Relaxed crystal structures

Eu2GeSe4 (P21), relaxed in r2SCAN+rVV10:
{"group": "P2_1", "cell": {"a": 6.882, "b": 7.072, "c": 8.225, "beta": 107.8}, "sites": [["Eu", "2a", 0.2245, 0, 0.0561], ["Eu", "2a", 0.2501, 0.9863, 0.5627], ["Ge", "2a", 0.2336, 0.5306, 0.8063], ["Se", "2a", 0.0211, 0.2693, 0.2625], ["Se", "2a", 0.0229, 0.2591, 0.7508], ["Se", "2a", 0.4217, 0.5854, 0.095], ["Se", "2a", 0.4253, 0.5691, 0.6135]]}

Eu2SiS4 (P21), relaxed in r2SCAN+rVV10:
{"group": "P2_1", "cell": {"a": 6.48, "b": 6.578, "c": 8.023, "beta": 108.24}, "sites": [["Eu", "2a", 0.2158, 0, 0.0498], ["Eu", "2a", 0.2722, 0.9964, 0.57], ["Si", "2a", 0.2227, 0.5214, 0.7982], ["S", "2a", 0.008, 0.2609, 0.2663], ["S", "2a", 0.0207, 0.2608, 0.7425], ["S", "2a", 0.3939, 0.5436, 0.0699], ["S", "2a", 0.4181, 0.5367, 0.63]]}
